Relaxed crystal structures

SrNi10P6 (Pnma), relaxed in r2SCAN:
{"group": "Pnma", "cell": {"a": 15.918, "b": 6.401, "c": 8.663}, "sites": [["Sr", "4c", 0.2491, 0.25, 0.0185], ["Ni", "4c", 0.0524, 0.25, 0.2248], ["Ni", "4c", 0.2052, 0.25, 0.3951], ["Ni", "4c", 0.2924, 0.25, 0.6342], ["Ni", "4c", 0.4615, 0.25, 0.808], ["Ni", "8d", 0.0753, 0.5513, 0.0478], ["Ni", "8d", 0.0769, 0.05, 0.4869], ["Ni", "8d", 0.0841, 0.5007, 0.7671], ["P", "4c", 0.0426, 0.25, 0.9425], ["P", "4c", 0.1568, 0.25, 0.6457], ["P", "4c", 0.3408, 0.25, 0.3876], ["P", "4c", 0.4592, 0.25, 0.082], ["P", "8d", 0.1447, 0.5081, 0.2683]]}

SrNi10Sb6 (Pnma), relaxed in r2SCAN:
{"group": "Pnma", "cell": {"a": 17.313, "b": 7.123, "c": 9.42}, "sites": [["Sr", "4c", 0.2426, 0.25, 0.056], ["Ni", "4c", 0.0647, 0.25, 0.2408], ["Ni", "4c", 0.1994, 0.25, 0.4405], ["Ni", "4c", 0.2878, 0.25, 0.6538], ["Ni", "4c", 0.4738, 0.25, 0.813], ["Ni", "8d", 0.0774, 0.5657, 0.0816], ["Ni", "8d", 0.0705, 0.0698, 0.5151], ["Ni", "8d", 0.0635, 0.5127, 0.7996], ["Sb", "4c", 0.0401, 0.25, 0.9821], ["Sb", "4c", 0.1479, 0.25, 0.6976], ["Sb", "4c", 0.3402, 0.25, 0.4027], ["Sb", "4c", 0.4543, 0.25, 0.0921], ["Sb", "8d", 0.1489, 0.5199, 0.3064]]}

SrNi10As6 (Pnma), relaxed in r2SCAN:
{"group": "Pnma", "cell": {"a": 16.378, "b": 6.719, "c": 8.949}, "sites": [["Sr", "4c", 0.2495, 0.25, 0.0359], ["Ni", "4c", 0.059, 0.25, 0.2282], ["Ni", "4c", 0.2041, 0.25, 0.4126], ["Ni", "4c", 0.2911, 0.25, 0.6423], ["Ni", "4c", 0.464, 0.25, 0.8205], ["Ni", "8d", 0.0745, 0.558, 0.0633], ["Ni", "8d", 0.0753, 0.0559, 0.4996], ["Ni", "8d", 0.0743, 0.5013, 0.7809], ["As", "4c", 0.0443, 0.25, 0.9613], ["As", "4c", 0.1535, 0.25, 0.6667], ["As", "4c", 0.3425, 0.25, 0.3943], ["As", "4c", 0.4584, 0.25, 0.0901], ["As", "8d", 0.1476, 0.5123, 0.2837]]}

BaNi10P6 (Pnma), relaxed in r2SCAN:
{"group": "Pnma", "cell": {"a": 16.114, "b": 6.384, "c": 8.715}, "sites": [["Ba", "4c", 0.2496, 0.25, 0.009], ["Ni", "4c", 0.0451, 0.25, 0.2145], ["Ni", "4c", 0.2037, 0.25, 0.3892], ["Ni", "4c", 0.2951, 0.25, 0.6256], ["Ni", "4c", 0.4624, 0.25, 0.8009], ["Ni", "8d", 0.0746, 0.5515, 0.0371], ["Ni", "8d", 0.0752, 0.0514, 0.4795], ["Ni", "8d", 0.0875, 0.5003, 0.758], ["P", "4c", 0.0416, 0.25, 0.9319], ["P", "4c", 0.1596, 0.25, 0.6352], ["P", "4c", 0.3393, 0.25, 0.3806], ["P", "4c", 0.4592, 0.25, 0.0786], ["P", "8d", 0.1401, 0.5042, 0.2588]]}

CaNi10P6 (Pnma), relaxed in r2SCAN:
{"group": "Pnma", "cell": {"a": 15.747, "b": 6.424, "c": 8.619}, "sites": [["Ca", "4c", 0.2483, 0.25, 0.0229], ["Ni", "4c", 0.0575, 0.25, 0.2296], ["Ni", "4c", 0.2066, 0.25, 0.3974], ["Ni", "4c", 0.2903, 0.25, 0.6392], ["Ni", "4c", 0.4593, 0.25, 0.8134], ["Ni", "8d", 0.0758, 0.5521, 0.0542], ["Ni", "8d", 0.0783, 0.0491, 0.4913], ["Ni", "8d", 0.0806, 0.5006, 0.7726], ["P", "4c", 0.0435, 0.25, 0.9509], ["P", "4c", 0.1544, 0.25, 0.6528], ["P", "4c", 0.3427, 0.25, 0.3906], ["P", "4c", 0.4593, 0.25, 0.0846], ["P", "8d", 0.1484, 0.5101, 0.2739]]}

SrNi10Bi6 (Pnma), relaxed in r2SCAN:
{"group": "Pnma", "cell": {"a": 17.056, "b": 7.076, "c": 10.582}, "sites": [["Sr", "4c", 0.258, 0.25, 0.1031], ["Ni", "4c", 0.0607, 0.25, 0.2148], ["Ni", "4c", 0.205, 0.25, 0.48], ["Ni", "4c", 0.3037, 0.25, 0.6611], ["Ni", "4c", 0.4797, 0.25, 0.8114], ["Ni", "8d", 0.0718, 0.5738, 0.1166], ["Ni", "8d", 0.0752, 0.0778, 0.5445], ["Ni", "8d", 0.0579, 0.5113, 0.7888], ["Bi", "4c", 0.0501, 0.25, 0.976], ["Bi", "4c", 0.1603, 0.25, 0.7206], ["Bi", "4c", 0.3515, 0.25, 0.4216], ["Bi", "4c", 0.467, 0.25, 0.0947], ["Bi", "8d", 0.1469, 0.5067, 0.3307]]}
